Relaxed structures: P63/mcm Zr5Si3(0001) on I4/mcm TlInSe2(100)

2 cells of Zr5Si3(0001) on 2 of TlInSe2(100), with [11-20] along [010]; the film is strained by +1.1% and −0.7% in the plane and +0.0% along its normal. The learned potential PET-MAD placed the film on the substrate, for up to three pairs of terminations. DFT then relaxed up to 6 Å on each side of the interface, with the rest of the substrate held and the rest of the film rigid, and the same atoms of each slab alone.

The interface (24 In, 48 Se, 30 Si, 24 Tl and 50 Zr atoms), relaxed in r2SCAN+rVV10:
176
Lattice="0 8.0701 0 -13.7324 0 0 0 0 50.4" pbc="T T F"
Se -6.873 1.442 6.883
Se -0.007 1.442 6.883
Se -10.309 6.632 6.881
Se -3.443 6.632 6.881
In -12.021 0.009 8.181
In -5.154 0.009 8.181
In -8.588 8.065 8.177
In -1.722 8.065 8.177
Tl -8.588 4.011 8.366
Tl -1.722 4.011 8.366
Tl -12.021 4.059 8.368
Tl -5.155 4.059 8.368
Se -10.299 1.412 9.62
Se -3.433 1.412 9.62
Se -6.868 6.66 9.619
Se -0.002 6.66 9.619
Se -6.866 2.636 10.889
Se 0 2.636 10.889
Se -10.299 5.432 10.889
Se -3.433 5.432 10.889
Tl -12.016 0 12.282
Tl -8.583 0 12.282
Tl -5.15 0 12.282
Tl -1.716 0 12.282
In -12.016 4.035 12.282
In -8.583 4.035 12.282
In -5.15 4.035 12.282
In -1.716 4.035 12.282
Se -10.299 2.634 13.683
Se -3.433 2.634 13.683
Se -6.866 5.436 13.683
Se 0 5.436 13.683
Se -6.866 1.401 14.916
Se 0 1.401 14.916
Se -10.299 6.669 14.916
Se -3.433 6.669 14.916
In -12.016 0 16.317
In -8.583 0 16.317
In -5.15 0 16.317
In -1.716 0 16.317
Tl -12.016 4.035 16.317
Tl -8.583 4.035 16.317
Tl -5.15 4.035 16.317
Tl -1.716 4.035 16.317
Se -10.299 1.401 17.718
Se -3.433 1.401 17.718
Se -6.866 6.669 17.718
Se 0 6.669 17.718
Se -6.866 2.634 18.951
Se 0 2.634 18.951
Se -10.299 5.436 18.951
Se -3.433 5.436 18.951
Tl -12.016 0 20.352
Tl -8.583 0 20.352
Tl -5.15 0 20.352
Tl -1.716 0 20.352
In -12.016 4.035 20.352
In -8.583 4.035 20.352
In -5.15 4.035 20.352
In -1.716 4.035 20.352
Se -10.299 2.634 21.753
Se -3.433 2.634 21.753
Se -6.866 5.436 21.753
Se 0 5.436 21.753
Se -6.866 1.401 22.986
Se 0 1.401 22.986
Se -10.299 6.669 22.986
Se -3.433 6.669 22.986
In -12.016 0 24.387
In -8.583 0 24.387
In -5.15 0 24.387
In -1.716 0 24.387
Tl -12.016 4.035 24.387
Tl -8.583 4.035 24.387
Tl -5.15 4.035 24.387
Tl -1.716 4.035 24.387
Se -10.305 1.364 25.811
Se -3.394 1.415 25.771
Se -6.88 6.69 25.82
Se -0.023 6.713 25.83
Se -6.901 2.948 26.655
Se -10.724 4.958 27.168
Se -3.136 5.187 27.554
Tl -5.499 0.648 27.998
In -8.348 4.695 28.151
Tl -9.278 7.77 28.195
Tl -1.977 7.667 28.299
Se -0.01 2.405 28.356
In -5.362 4.109 28.552
In -11.14 2.812 28.932
Tl -12.225 7.62 29.524
In -0.846 4.519 29.564
Se -3.242 2.34 30.041
Se -7.5 2.255 30.124
Se -5.451 6.815 30.202
Zr -3.477 5.023 30.749
Zr -0.863 1.089 30.807
Se -11.999 4.93 30.762
Zr -7.276 4.913 30.901
Zr -9.749 1.007 30.989
Si -12.179 0.161 32.384
Zr -0.209 6.048 32.371
Si -2.607 7.479 32.411
Si -8.033 7.449 32.529
Zr -3.567 1.988 32.635
Zr -12.158 2.929 32.579
Si -1.135 3.427 32.553
Si -9.444 3.459 32.574
Si -5.304 4.098 32.609
Zr -10.427 6.067 32.583
Zr -7.011 1.946 32.689
Zr -5.314 7.011 32.772
Zr -0.741 0.984 33.826
Zr -3.015 5.042 33.808
Zr -9.883 1.006 33.875
Zr -7.575 5.018 33.87
Zr -0.159 4.024 35.246
Si -1.113 6.599 35.212
Zr -12.174 7.11 35.208
Si -12.176 1.896 35.281
Si -7.985 2.566 35.304
Si -2.599 2.574 35.275
Zr -5.292 3.067 35.33
Zr -10.44 4.017 35.287
Si -5.291 5.916 35.341
Si -9.491 6.601 35.275
Zr -7.04 8.036 35.331
Zr -3.554 8.046 35.3
Zr -9.871 0.981 36.671
Zr -0.724 0.982 36.671
Zr -7.59 5.017 36.671
Zr -3.005 5.016 36.671
Si -12.164 0.082 38.06
Zr -7.029 2 38.058
Zr -3.564 2.003 38.059
Zr -12.164 2.95 38.058
Si -9.487 3.443 38.057
Si -1.103 3.444 38.059
Si -5.298 4.117 38.06
Zr -10.43 6.038 38.059
Zr -0.163 6.035 38.058
Zr -5.297 6.985 38.058
Si -7.969 7.479 38.059
Si -2.621 7.478 38.057
Zr -9.869 0.984 39.461
Zr -0.725 0.981 39.462
Zr -7.591 5.016 39.462
Zr -3.002 5.019 39.461
Zr -5.296 3.057 40.799
Zr -10.43 4.002 40.794
Zr -0.167 4.002 40.797
Zr -12.162 7.092 40.799
Zr -7.033 8.037 40.797
Zr -3.564 8.037 40.794
Si -12.164 1.878 40.86
Si -7.981 2.562 40.872
Si -2.613 2.559 40.868
Si -5.298 5.913 40.86
Si -9.48 6.594 40.868
Si -1.115 6.597 40.872
Zr -9.883 0.985 42.38
Zr -0.708 0.984 42.382
Zr -7.575 5.019 42.382
Zr -3.017 5.02 42.38
Si -12.164 0.024 43.522
Zr -7.015 1.983 43.478
Zr -3.573 1.989 43.478
Zr -12.161 2.969 43.488
Si -9.519 3.466 43.482
Si -1.071 3.465 43.487
Si -5.298 4.059 43.522
Zr -10.439 6.024 43.478
Zr -0.149 6.018 43.478
Zr -5.295 7.004 43.488
Si -7.938 7.5 43.487
Si -2.653 7.501 43.482

The strained slab of P63/mcm Zr5Si3(0001) alone (30 Si and 50 Zr atoms), relaxed in r2SCAN+rVV10:
80
Lattice="0 8.0701 0 -13.7324 0 0 0 0 25.6" pbc="T T F"
Zr -9.857 1.004 6.594
Zr -0.735 1.004 6.594
Zr -7.601 5.039 6.594
Zr -2.991 5.039 6.594
Si -12.162 0.13 7.834
Si -5.296 4.165 7.834
Si -9.452 3.443 7.852
Si -1.139 3.443 7.851
Si -8.006 7.478 7.851
Si -2.586 7.478 7.852
Zr -7.027 2.02 8.135
Zr -3.565 2.02 8.135
Zr -12.162 2.936 8.134
Zr -10.431 6.055 8.135
Zr -0.161 6.055 8.135
Zr -5.296 6.971 8.134
Zr -9.872 1.008 9.335
Zr -0.72 1.008 9.335
Zr -7.586 5.043 9.335
Zr -3.006 5.043 9.335
Zr -5.296 3.106 10.743
Zr -12.162 7.141 10.743
Si -12.162 1.924 10.775
Si -7.969 2.585 10.764
Si -2.623 2.585 10.763
Zr -10.432 4.032 10.752
Zr -0.16 4.032 10.752
Si -5.296 5.959 10.775
Si -9.489 6.62 10.763
Si -1.103 6.62 10.764
Zr -7.027 8.067 10.752
Zr -3.565 8.067 10.752
Zr -9.87 1.007 12.136
Zr -0.723 1.009 12.136
Zr -7.589 5.044 12.136
Zr -3.003 5.042 12.136
Si -12.163 0.108 13.524
Zr -7.027 2.026 13.523
Zr -3.562 2.029 13.524
Zr -12.162 2.977 13.523
Si -9.486 3.469 13.522
Si -1.102 3.47 13.524
Si -5.297 4.143 13.524
Zr -10.429 6.064 13.524
Zr -0.161 6.061 13.523
Zr -5.296 7.012 13.523
Si -7.968 7.505 13.524
Si -2.62 7.504 13.522
Zr -9.867 1.01 14.925
Zr -0.723 1.007 14.927
Zr -7.589 5.042 14.927
Zr -3.001 5.045 14.925
Si -12.163 1.904 16.325
Si -7.98 2.588 16.337
Si -2.612 2.585 16.333
Zr -5.295 3.083 16.264
Zr -10.429 4.028 16.259
Zr -0.166 4.029 16.261
Si -5.296 5.939 16.325
Si -9.478 6.62 16.333
Si -1.114 6.623 16.337
Zr -12.161 7.118 16.264
Zr -7.032 8.063 16.261
Zr -3.562 8.063 16.259
Zr -9.882 1.011 17.845
Zr -0.707 1.01 17.847
Zr -7.573 5.045 17.847
Zr -3.016 5.046 17.845
Zr -7.014 2.009 18.943
Zr -3.572 2.015 18.943
Si -9.518 3.492 18.946
Zr -0.148 6.044 18.943
Zr -10.438 6.05 18.943
Si -2.652 7.527 18.946
Si -12.163 0.05 18.987
Zr -12.16 2.995 18.953
Si -1.07 3.492 18.951
Si -5.296 4.085 18.987
Zr -5.293 7.03 18.953
Si -7.936 7.527 18.951

The interface (24 In, 48 Se, 30 Si, 24 Tl and 50 Zr atoms), relaxed in r2SCAN+rVV10:
176
Lattice="0 8.0701 0 -13.7324 0 0 0 0 51.2" pbc="T T F"
Se -6.873 1.442 6.844
Se -0.007 1.442 6.844
Se -10.309 6.632 6.842
Se -3.443 6.632 6.842
In -12.021 0.009 8.142
In -5.154 0.009 8.142
In -8.588 8.065 8.138
In -1.722 8.065 8.138
Tl -8.588 4.011 8.326
Tl -1.722 4.011 8.326
Tl -12.021 4.059 8.329
Tl -5.155 4.059 8.329
Se -10.299 1.412 9.581
Se -3.433 1.412 9.581
Se -6.868 6.66 9.579
Se -0.002 6.66 9.579
Se -6.866 2.636 10.85
Se 0 2.636 10.85
Se -10.299 5.432 10.849
Se -3.433 5.432 10.849
Tl -12.016 0 12.243
Tl -8.583 0 12.243
Tl -5.15 0 12.243
Tl -1.716 0 12.243
In -12.016 4.035 12.243
In -8.583 4.035 12.243
In -5.15 4.035 12.243
In -1.716 4.035 12.243
Se -10.299 2.634 13.644
Se -3.433 2.634 13.644
Se -6.866 5.436 13.644
Se 0 5.436 13.644
Se -6.866 1.401 14.877
Se 0 1.401 14.877
Se -10.299 6.669 14.877
Se -3.433 6.669 14.877
In -12.016 0 16.278
In -8.583 0 16.278
In -5.15 0 16.278
In -1.716 0 16.278
Tl -12.016 4.035 16.278
Tl -8.583 4.035 16.278
Tl -5.15 4.035 16.278
Tl -1.716 4.035 16.278
Se -10.299 1.401 17.679
Se -3.433 1.401 17.679
Se -6.866 6.669 17.679
Se 0 6.669 17.679
Se -6.866 2.634 18.912
Se 0 2.634 18.912
Se -10.299 5.436 18.912
Se -3.433 5.436 18.912
Tl -12.016 0 20.313
Tl -8.583 0 20.313
Tl -5.15 0 20.313
Tl -1.716 0 20.313
In -12.016 4.035 20.313
In -8.583 4.035 20.313
In -5.15 4.035 20.313
In -1.716 4.035 20.313
Se -10.299 2.634 21.714
Se -3.433 2.634 21.714
Se -6.866 5.436 21.714
Se 0 5.436 21.714
Se -6.866 1.401 22.947
Se 0 1.401 22.947
Se -10.299 6.669 22.947
Se -3.433 6.669 22.947
In -12.016 0 24.348
In -8.583 0 24.348
In -5.15 0 24.348
In -1.716 0 24.348
Tl -12.016 4.035 24.348
Tl -8.583 4.035 24.348
Tl -5.15 4.035 24.348
Tl -1.716 4.035 24.348
Se -10.307 1.417 25.745
Se -6.855 6.617 25.708
Se -3.447 1.311 25.835
Se -13.726 6.725 25.773
Se -10.107 5.623 26.726
Se -7 2.368 26.798
Se -3.312 5.146 27.182
Se -0.114 3.291 27.282
Tl -12.426 0.643 28.108
In -5.206 3.713 28.087
In -8.591 4.003 28.109
Tl -5.031 7.505 28.156
In -11.853 4.498 28.281
Tl -8.478 0.038 28.687
Tl -1.847 0.086 29.344
In -1.781 4.036 29.267
Se -10.376 2.704 29.545
Se -6.808 5.078 29.666
Se -4.422 2.116 30.108
Se -11.438 6.4 30.165
Zr -11.29 4.072 31.848
Zr -6.277 3.306 31.861
Zr -4.491 0.109 32.011
Si -7.18 0.633 31.951
Zr -2.733 3.246 31.963
Si -0.242 4.654 32.028
Si -1.822 0.632 32.143
Si -4.462 5.354 32.06
Zr -13.115 7.248 32.095
Zr -9.65 7.178 32.092
Si -11.358 1.216 32.189
Si -8.694 4.644 32.29
Zr -9.048 2.119 33.174
Zr -13.635 2.212 33.157
Zr -2.172 6.223 33.163
Zr -6.762 6.295 33.168
Si -11.35 3.054 34.626
Si -7.222 3.807 34.569
Zr -6.227 1.188 34.679
Zr -2.766 1.193 34.742
Si -1.786 3.779 34.682
Zr -4.495 4.264 34.728
Zr -13.071 5.218 34.726
Si -4.485 7.112 34.676
Si -8.675 7.799 34.73
Si -0.322 7.814 34.721
Zr -11.364 0.207 34.821
Zr -9.666 5.224 34.835
Zr -13.637 2.195 36.095
Zr -9.058 2.201 36.092
Zr -6.776 6.219 36.089
Zr -2.212 6.226 36.094
Zr -4.487 0.122 37.505
Si -7.159 0.616 37.506
Si -1.811 0.615 37.504
Si -11.354 1.289 37.506
Zr -6.219 3.207 37.505
Zr -2.754 3.21 37.506
Zr -11.354 4.157 37.505
Si -8.678 4.65 37.504
Si -0.293 4.651 37.506
Si -4.488 5.324 37.506
Zr -13.085 7.242 37.505
Zr -9.62 7.245 37.506
Zr -13.647 2.187 38.893
Zr -9.059 2.19 38.894
Zr -6.781 6.222 38.893
Zr -2.193 6.225 38.894
Zr -11.352 0.225 40.281
Zr -6.225 1.166 40.284
Zr -2.75 1.165 40.283
Si -11.354 3.085 40.277
Si -7.161 3.761 40.282
Si -1.813 3.76 40.279
Zr -4.486 4.26 40.281
Zr -13.091 5.202 40.284
Zr -9.616 5.2 40.283
Si -4.488 7.12 40.277
Si -8.679 7.795 40.279
Si -0.295 7.796 40.282
Zr -13.643 2.189 41.678
Zr -9.06 2.19 41.678
Zr -6.777 6.224 41.678
Zr -2.194 6.225 41.678
Zr -4.483 0.141 42.907
Zr -6.205 3.195 42.9
Zr -2.766 3.196 42.897
Zr -11.349 4.176 42.907
Zr -13.071 7.229 42.9
Zr -9.633 7.231 42.897
Si -7.207 0.587 43.117
Si -1.761 0.587 43.112
Si -11.351 1.34 43.123
Si -8.627 4.622 43.112
Si -0.341 4.622 43.117
Si -4.485 5.375 43.123
Zr -13.644 2.197 44.413
Zr -9.059 2.199 44.414
Zr -6.778 6.233 44.413
Zr -2.193 6.234 44.414

The strained slab of P63/mcm Zr5Si3(0001) alone (30 Si and 50 Zr atoms), relaxed in r2SCAN+rVV10:
80
Lattice="0 8.0701 0 -13.7324 0 0 0 0 25.6" pbc="T T F"
Si -11.353 1.205 6.54
Si -4.486 5.24 6.54
Si -7.108 0.65 6.586
Si -1.865 0.65 6.587
Si -8.731 4.685 6.587
Si -0.242 4.685 6.586
Zr -4.486 0.06 6.656
Zr -6.276 3.226 6.671
Zr -2.697 3.226 6.671
Zr -11.353 4.095 6.656
Zr -13.143 7.261 6.671
Zr -9.563 7.261 6.671
Zr -13.624 2.188 7.729
Zr -9.081 2.188 7.729
Zr -6.758 6.223 7.729
Zr -2.215 6.223 7.729
Zr -11.352 0.239 9.306
Zr -6.214 1.181 9.314
Zr -2.759 1.181 9.315
Si -11.352 3.078 9.282
Si -7.186 3.772 9.277
Si -1.786 3.773 9.277
Zr -4.486 4.274 9.306
Zr -13.08 5.216 9.314
Zr -9.625 5.216 9.315
Si -4.486 7.112 9.282
Si -8.652 7.808 9.277
Si -0.32 7.807 9.277
Zr -13.643 2.187 10.677
Zr -9.063 2.186 10.677
Zr -6.776 6.222 10.677
Zr -2.196 6.221 10.677
Zr -4.487 0.117 12.078
Si -7.158 0.61 12.078
Si -1.811 0.609 12.077
Si -11.354 1.284 12.079
Zr -6.218 3.201 12.077
Zr -2.753 3.205 12.078
Zr -11.353 4.152 12.078
Si -8.677 4.644 12.077
Si -0.292 4.645 12.078
Si -4.488 5.319 12.079
Zr -13.084 7.237 12.077
Zr -9.619 7.24 12.078
Zr -13.647 2.182 13.466
Zr -9.059 2.185 13.466
Zr -6.78 6.217 13.466
Zr -2.192 6.22 13.466
Si -11.353 3.08 14.85
Si -4.487 7.115 14.85
Zr -11.352 0.22 14.854
Zr -6.224 1.161 14.857
Zr -2.75 1.159 14.856
Si -7.16 3.756 14.855
Si -1.812 3.755 14.851
Zr -4.485 4.255 14.854
Zr -13.09 5.196 14.857
Zr -9.616 5.195 14.856
Si -8.678 7.79 14.851
Si -0.294 7.791 14.855
Zr -13.642 2.183 16.25
Zr -9.06 2.184 16.25
Zr -6.776 6.218 16.25
Zr -2.193 6.219 16.25
Zr -4.482 0.135 17.48
Zr -6.205 3.189 17.472
Zr -2.766 3.19 17.47
Zr -11.348 4.17 17.48
Zr -13.071 7.224 17.472
Zr -9.632 7.225 17.47
Si -7.206 0.581 17.69
Si -1.76 0.582 17.685
Si -11.351 1.335 17.696
Si -8.626 4.617 17.685
Si -0.34 4.616 17.69
Si -4.485 5.37 17.696
Zr -13.643 2.192 18.986
Zr -9.058 2.193 18.986
Zr -6.777 6.227 18.986
Zr -2.192 6.229 18.986
